Relaxed structures: R3c Ag3AsSe3(11-20) on P42/mnm MgF2(110)

1 cell of Ag3AsSe3(11-20) on 3 of MgF2(110), with [1-10-1] along [1-11]; the film is strained by +4.0% and −0.4% in the plane and −1.7% along its normal. The learned potential PET-MAD placed the film on the substrate, for up to three pairs of terminations. DFT then relaxed up to 6 Å on each side of the interface, with the rest of the substrate held and the rest of the film rigid, and the same atoms of each slab alone.

The interface (24 Ag, 8 As, 72 F, 36 Mg and 24 Se atoms), relaxed in r2SCAN+rVV10:
164
Lattice="3.0267 6.4861 0 -6.0533 6.4861 0 0 0 56" pbc="T T F"
F -0.003 0.006 7.162
F -3.029 6.492 7.162
F -0.003 6.492 7.162
F -1.511 4.469 8.349
F 1.515 4.469 8.349
Mg -4.542 6.487 8.313
Mg -1.515 6.487 8.313
Mg 1.512 6.487 8.313
F -1.511 10.955 8.349
F -1.512 2.018 8.361
F -4.538 8.504 8.361
F -1.512 8.504 8.361
Mg -3.025 3.244 8.568
Mg 0.002 3.244 8.568
Mg -3.025 9.73 8.568
F -3.029 6.482 9.719
F -0.002 6.482 9.719
F 3.025 6.482 9.719
F -3.027 3.248 10.475
F 0 3.248 10.475
F -3.027 9.734 10.475
Mg 0 0 11.692
F -4.539 5.201 11.73
F -1.513 5.201 11.73
F 1.514 5.201 11.73
Mg -3.026 6.486 11.692
Mg 0 6.486 11.692
F -4.539 7.774 11.724
F -1.513 7.774 11.724
F 1.514 7.774 11.724
Mg -1.513 3.245 11.772
Mg 1.513 3.245 11.772
Mg -1.513 9.731 11.772
F -3.027 3.243 13.022
F 0 3.243 13.022
F -3.027 9.729 13.022
F 0 0 13.706
F -3.027 6.486 13.706
F 0 6.486 13.706
F -1.513 1.963 14.986
Mg -3.027 3.243 14.986
Mg 0 3.243 14.986
F -1.513 4.523 14.986
F 1.513 4.523 14.986
Mg -4.54 6.486 14.986
Mg -1.513 6.486 14.986
Mg 1.513 6.486 14.986
F -4.54 8.45 14.986
F -1.513 8.45 14.986
Mg -3.027 9.729 14.986
F -1.513 11.009 14.986
F 0 0 16.265
F -3.027 6.486 16.265
F 0 6.486 16.265
F -3.027 3.243 16.949
F 0 3.243 16.949
F -3.027 9.729 16.949
Mg 0 0 18.229
Mg -1.513 3.243 18.229
Mg 1.513 3.243 18.229
F -4.54 5.206 18.229
F -1.513 5.206 18.229
F 1.513 5.206 18.229
Mg -3.027 6.486 18.229
Mg 0 6.486 18.229
F -4.54 7.766 18.229
F -1.513 7.766 18.229
F 1.513 7.766 18.229
Mg -1.513 9.729 18.229
F -3.027 3.243 19.509
F 0 3.243 19.509
F -3.027 9.729 19.509
F 0 0 20.192
F -3.027 6.486 20.192
F 0 6.486 20.192
Mg -4.539 6.495 21.442
F -1.518 1.963 21.476
Mg -0.001 3.245 21.493
F -1.518 4.531 21.502
F 1.514 4.533 21.5
Mg -1.507 6.492 21.468
Mg 1.503 6.492 21.473
F -1.511 8.448 21.459
F -4.54 8.452 21.462
Mg -3.023 9.729 21.502
Mg -0.005 9.728 21.507
F -1.511 11.02 21.496
F 0.01 0.022 22.745
F -3.034 6.524 22.743
F -0.009 6.525 22.792
F -0.003 3.199 23.45
F -3 9.681 23.467
F -0.027 9.684 23.489
F -1.548 5.218 24.712
F 1.502 5.235 24.72
Mg -3.016 6.51 24.661
Mg -3.029 12.955 24.659
Mg -1.53 3.214 24.795
F -4.506 5.27 24.824
Mg -0.021 6.46 24.778
F -4.538 7.726 24.843
Mg -4.52 9.731 24.812
F -1.523 7.733 24.914
F 1.509 7.697 24.891
Mg -1.509 9.745 24.897
F -0.011 3.168 25.951
F -3.037 9.964 25.989
F -2.992 3.282 26.067
Se -0.264 5.515 27.684
Se -3.501 8.049 28.17
Ag -2.396 4.257 28.31
Ag 0.235 2.988 28.359
Se 2.066 7.334 29.508
As -0.362 6.958 29.585
Ag -4.089 6.13 29.683
As -3.314 9.859 29.715
Se -0.915 10.157 30.249
Ag -0.906 3.031 30.949
Se -0.351 5.479 31.553
Se -3.67 8.466 31.665
Ag -0.089 0.226 31.84
Ag -2.823 5.611 32.313
Ag -1.372 8.708 32.953
Se -1.884 2.334 33.482
Ag -4.281 10.076 33.467
Se -2.035 11.84 33.7
Ag 0.591 6.445 34.281
Se -2.525 7.497 35.218
As -1.886 3.83 35.395
As -4.916 7.07 35.409
Se 0.506 4.251 35.591
Ag -2.438 9.687 36.533
Se 0.986 8.6 37.106
Se -4.903 5.574 37.325
Ag -1.263 6.831 37.345
Ag 1.66 5.477 37.853
Ag 0.141 2.222 38.531
Ag -2.768 3.59 39.044
Se -3.397 8.82 39.059
Se -0.522 5.354 39.278
Ag -3.949 6.445 39.858
Se 2.015 7.497 40.796
As -0.376 7.07 40.987
As -3.399 10.317 40.973
Se -1.007 10.738 41.169
Ag -0.924 3.201 42.111
Se -3.554 8.6 42.684
Se -0.363 5.574 42.902
Ag -5.803 6.83 42.922
Ag -2.88 5.477 43.431
Ag -1.28 8.935 44.045
Ag 1.398 3.443 44.555
Se -2.152 11.704 44.748
Se -1.827 2.245 44.815
Ag 0.639 6.271 45.41
Se -2.508 7.175 46.052
As -4.893 6.783 46.579
As -1.828 3.655 46.838
Se 0.589 4.128 46.906
Ag -2.541 9.619 46.878
Ag -0.774 7.601 47.798
Ag 1.725 6.298 48.115
Se -1.92 11.662 48.333
Se -1.814 2.263 48.807

The strained slab of R3c Ag3AsSe3(11-20) alone (24 Ag, 8 As and 24 Se atoms), relaxed in r2SCAN+rVV10:
56
Lattice="3.0267 6.4861 0 -6.0533 6.4861 0 0 0 34.56" pbc="T T F"
Se -0.29 5.497 6.689
Se -3.449 8.409 7.143
Ag 0.204 3.042 7.391
Ag -2.289 4.377 7.687
Ag -4.061 6.375 8.614
As -0.331 6.917 8.618
Se 2.093 7.369 8.571
As -3.374 10.05 8.866
Se -0.999 10.399 9.42
Ag -0.871 3.027 10.08
Se -0.33 5.497 10.642
Se -3.669 8.505 10.715
Ag -0.111 0.214 10.919
Ag -2.803 5.722 11.404
Ag -1.379 8.719 12.039
Se -1.891 2.344 12.567
Ag -4.288 10.086 12.552
Se -2.042 11.85 12.785
Ag 0.584 6.455 13.366
Se -2.532 7.507 14.303
As -1.893 3.841 14.48
As -4.923 7.08 14.495
Se 0.5 4.262 14.676
Ag -2.445 9.697 15.618
Se 0.979 8.611 16.192
Se -4.91 5.584 16.41
Ag -1.27 6.841 16.43
Ag 1.653 5.487 16.938
Ag 0.135 2.233 17.616
Ag -2.774 3.6 18.129
Se -3.404 8.83 18.144
Se -0.529 5.364 18.363
Ag -3.956 6.455 18.944
Se 2.008 7.507 19.881
As -0.383 7.08 20.072
As -3.406 10.327 20.058
Se -1.014 10.748 20.254
Ag -0.931 3.211 21.196
Se -3.561 8.611 21.769
Se -0.37 5.584 21.988
Ag -5.81 6.841 22.007
Ag -2.887 5.487 22.516
Ag -1.287 8.945 23.13
Ag 1.391 3.453 23.64
Se -2.159 11.714 23.833
Se -1.834 2.256 23.9
Ag 0.632 6.282 24.495
Se -2.515 7.185 25.137
As -4.899 6.793 25.664
As -1.835 3.665 25.923
Se 0.582 4.138 25.991
Ag -2.548 9.629 25.963
Ag -0.781 7.611 26.883
Ag 1.718 6.308 27.2
Se -1.927 11.672 27.418
Se -1.821 2.273 27.892
